Relaxed structures from a DFT study of TaAl3 (I4/mmm); D022 structure, in tension along [110]

They can include metastable forms, forms that only their symmetry keeps from distorting, and reference structures, such as a clean host or a free molecule. Many lattices were held, and may come from another functional.

The crystal (TaAl3), relaxed in r2SCAN with its tensile strain held at 1% and its other strains free:
{"group": "Fmmm", "cell": {"a": 5.415, "b": 5.475, "c": 8.481}, "sites": [["Al", "4a", 0, 0, 0], ["Al", "8f", 0.25, 0.25, 0.25], ["Ta", "4b", 0, 0, 0.5]]}

The crystal (TaAl3), relaxed in r2SCAN with its tensile strain held at 2.5% and its other strains free:
{"group": "Fmmm", "cell": {"a": 5.409, "b": 5.556, "c": 8.457}, "sites": [["Al", "4a", 0, 0, 0], ["Al", "8f", 0.25, 0.25, 0.25], ["Ta", "4b", 0, 0, 0.5]]}

The crystal (TaAl3), relaxed in r2SCAN with its tensile strain held at 5% and its other strains free:
{"group": "Fmmm", "cell": {"a": 5.397, "b": 5.692, "c": 8.418}, "sites": [["Al", "4a", 0, 0, 0], ["Al", "8f", 0.25, 0.25, 0.25], ["Ta", "4b", 0, 0, 0.5]]}

The crystal (TaAl3), relaxed in r2SCAN with its tensile strain held at 7.5% and its other strains free:
{"group": "Fmmm", "cell": {"a": 5.391, "b": 5.827, "c": 8.378}, "sites": [["Al", "4a", 0, 0, 0], ["Al", "8f", 0.25, 0.25, 0.25], ["Ta", "4b", 0, 0, 0.5]]}

The crystal (TaAl3), relaxed in r2SCAN with its tensile strain held at 10% and its other strains free:
{"group": "Fmmm", "cell": {"a": 5.377, "b": 5.963, "c": 8.335}, "sites": [["Al", "4a", 0, 0, 0], ["Al", "8f", 0.25, 0.25, 0.25], ["Ta", "4b", 0, 0, 0.5]]}

The crystal (TaAl3), relaxed in r2SCAN with its tensile strain held at 12.5% and its other strains free:
{"group": "Fmmm", "cell": {"a": 5.371, "b": 6.098, "c": 8.289}, "sites": [["Al", "4a", 0, 0, 0], ["Al", "8f", 0.25, 0.25, 0.25], ["Ta", "4b", 0, 0, 0.5]]}

The crystal (TaAl3), relaxed in r2SCAN with its tensile strain held at 15% and its other strains free:
{"group": "Fmmm", "cell": {"a": 5.363, "b": 6.234, "c": 8.24}, "sites": [["Al", "4a", 0, 0, 0], ["Al", "8f", 0.25, 0.25, 0.25], ["Ta", "4b", 0, 0, 0.5]]}

The crystal (TaAl3), relaxed in r2SCAN with its tensile strain held at 20% and its other strains free:
{"group": "Fmmm", "cell": {"a": 5.356, "b": 6.505, "c": 8.116}, "sites": [["Al", "4a", 0, 0, 0], ["Al", "8f", 0.25, 0.25, 0.25], ["Ta", "4b", 0, 0, 0.5]]}

The crystal (TaAl3), relaxed in r2SCAN with its tensile strain held at 22.5% and its other strains free:
{"group": "Fmmm", "cell": {"a": 5.351, "b": 6.64, "c": 8.018}, "sites": [["Al", "4a", 0, 0, 0], ["Al", "8f", 0.25, 0.25, 0.25], ["Ta", "4b", 0, 0, 0.5]]}

The crystal (TaAl3), relaxed in r2SCAN with its tensile strain held at 17.5% and its other strains free:
{"group": "Fmmm", "cell": {"a": 5.361, "b": 6.369, "c": 8.181}, "sites": [["Al", "4a", 0, 0, 0], ["Al", "8f", 0.25, 0.25, 0.25], ["Ta", "4b", 0, 0, 0.5]]}

The crystal (TaAl3), relaxed in PBEsol with its tensile strain held at 1% and its other strains free:
{"group": "Fmmm", "cell": {"a": 5.411, "b": 5.471, "c": 8.488}, "sites": [["Al", "4a", 0, 0, 0], ["Al", "8f", 0.25, 0.25, 0.25], ["Ta", "4b", 0, 0, 0.5]]}

The crystal (TaAl3), relaxed in PBEsol with its tensile strain held at 2.5% and its other strains free:
{"group": "Fmmm", "cell": {"a": 5.405, "b": 5.552, "c": 8.464}, "sites": [["Al", "4a", 0, 0, 0], ["Al", "8f", 0.25, 0.25, 0.25], ["Ta", "4b", 0, 0, 0.5]]}

The crystal (TaAl3), relaxed in PBEsol with its tensile strain held at 5% and its other strains free:
{"group": "Fmmm", "cell": {"a": 5.394, "b": 5.688, "c": 8.421}, "sites": [["Al", "4a", 0, 0, 0], ["Al", "8f", 0.25, 0.25, 0.25], ["Ta", "4b", 0, 0, 0.5]]}

The crystal (TaAl3), relaxed in PBEsol with its tensile strain held at 7.5% and its other strains free:
{"group": "Fmmm", "cell": {"a": 5.385, "b": 5.823, "c": 8.383}, "sites": [["Al", "4a", 0, 0, 0], ["Al", "8f", 0.25, 0.25, 0.25], ["Ta", "4b", 0, 0, 0.5]]}

The crystal (TaAl3), relaxed in PBEsol with its tensile strain held at 10% and its other strains free:
{"group": "Fmmm", "cell": {"a": 5.373, "b": 5.958, "c": 8.334}, "sites": [["Al", "4a", 0, 0, 0], ["Al", "8f", 0.25, 0.25, 0.25], ["Ta", "4b", 0, 0, 0.5]]}

The crystal (TaAl3), relaxed in PBEsol with its tensile strain held at 12.5% and its other strains free:
{"group": "Fmmm", "cell": {"a": 5.367, "b": 6.094, "c": 8.287}, "sites": [["Al", "4a", 0, 0, 0], ["Al", "8f", 0.25, 0.25, 0.25], ["Ta", "4b", 0, 0, 0.5]]}

The crystal (TaAl3), relaxed in PBEsol with its tensile strain held at 15% and its other strains free:
{"group": "Fmmm", "cell": {"a": 5.36, "b": 6.229, "c": 8.233}, "sites": [["Al", "4a", 0, 0, 0], ["Al", "8f", 0.25, 0.25, 0.25], ["Ta", "4b", 0, 0, 0.5]]}

The crystal (TaAl3), relaxed in PBEsol with its tensile strain held at 20% and its other strains free:
{"group": "Fmmm", "cell": {"a": 5.355, "b": 6.5, "c": 8.094}, "sites": [["Al", "4a", 0, 0, 0], ["Al", "8f", 0.25, 0.25, 0.25], ["Ta", "4b", 0, 0, 0.5]]}

The crystal (TaAl3), relaxed in PBEsol with its tensile strain held at 22.5% and its other strains free:
{"group": "Fmmm", "cell": {"a": 5.354, "b": 6.636, "c": 7.98}, "sites": [["Al", "4a", 0, 0, 0], ["Al", "8f", 0.25, 0.25, 0.25], ["Ta", "4b", 0, 0, 0.5]]}

The crystal (TaAl3), relaxed in PBEsol with its tensile strain held at 17.5% and its other strains free:
{"group": "Fmmm", "cell": {"a": 5.358, "b": 6.365, "c": 8.168}, "sites": [["Al", "4a", 0, 0, 0], ["Al", "8f", 0.25, 0.25, 0.25], ["Ta", "4b", 0, 0, 0.5]]}

The crystal (TaAl3), relaxed in RPBE with its tensile strain held at 1% and its other strains free:
{"group": "Fmmm", "cell": {"a": 5.484, "b": 5.544, "c": 8.594}, "sites": [["Al", "4b", 0, 0, 0.5], ["Al", "8f", 0.25, 0.25, 0.25], ["Ta", "4a", 0, 0, 0]]}

The crystal (TaAl3), relaxed in RPBE with its tensile strain held at 2.5% and its other strains free:
{"group": "Fmmm", "cell": {"a": 5.476, "b": 5.627, "c": 8.571}, "sites": [["Al", "4b", 0, 0, 0.5], ["Al", "8f", 0.25, 0.25, 0.25], ["Ta", "4a", 0, 0, 0]]}

The crystal (TaAl3), relaxed in RPBE with its tensile strain held at 5% and its other strains free:
{"group": "Fmmm", "cell": {"a": 5.464, "b": 5.764, "c": 8.531}, "sites": [["Al", "4b", 0, 0, 0.5], ["Al", "8f", 0.25, 0.25, 0.25], ["Ta", "4a", 0, 0, 0]]}

The crystal (TaAl3), relaxed in RPBE with its tensile strain held at 7.5% and its other strains free:
{"group": "Fmmm", "cell": {"a": 5.453, "b": 5.901, "c": 8.489}, "sites": [["Al", "4b", 0, 0, 0.5], ["Al", "8f", 0.25, 0.25, 0.25], ["Ta", "4a", 0, 0, 0]]}

The crystal (TaAl3), relaxed in RPBE with its tensile strain held at 10% and its other strains free:
{"group": "Fmmm", "cell": {"a": 5.443, "b": 6.038, "c": 8.446}, "sites": [["Al", "4b", 0, 0, 0.5], ["Al", "8f", 0.25, 0.25, 0.25], ["Ta", "4a", 0, 0, 0]]}

The crystal (TaAl3), relaxed in RPBE with its tensile strain held at 12.5% and its other strains free:
{"group": "Fmmm", "cell": {"a": 5.435, "b": 6.176, "c": 8.398}, "sites": [["Al", "4b", 0, 0, 0.5], ["Al", "8f", 0.25, 0.25, 0.25], ["Ta", "4a", 0, 0, 0]]}

The crystal (TaAl3), relaxed in RPBE with its tensile strain held at 15% and its other strains free:
{"group": "Fmmm", "cell": {"a": 5.428, "b": 6.313, "c": 8.346}, "sites": [["Al", "4b", 0, 0, 0.5], ["Al", "8f", 0.25, 0.25, 0.25], ["Ta", "4a", 0, 0, 0]]}

The crystal (TaAl3), relaxed in RPBE with its tensile strain held at 20% and its other strains free:
{"group": "Fmmm", "cell": {"a": 5.418, "b": 6.587, "c": 8.206}, "sites": [["Al", "4b", 0, 0, 0.5], ["Al", "8f", 0.25, 0.25, 0.25], ["Ta", "4a", 0, 0, 0]]}

The crystal (TaAl3), relaxed in RPBE with its tensile strain held at 22.5% and its other strains free:
{"group": "Fmmm", "cell": {"a": 5.414, "b": 6.724, "c": 8.106}, "sites": [["Al", "4b", 0, 0, 0.5], ["Al", "8f", 0.25, 0.25, 0.25], ["Ta", "4a", 0, 0, 0]]}

The crystal (TaAl3), relaxed in RPBE with its tensile strain held at 17.5% and its other strains free:
{"group": "Fmmm", "cell": {"a": 5.423, "b": 6.45, "c": 8.279}, "sites": [["Al", "4b", 0, 0, 0.5], ["Al", "8f", 0.25, 0.25, 0.25], ["Ta", "4a", 0, 0, 0]]}
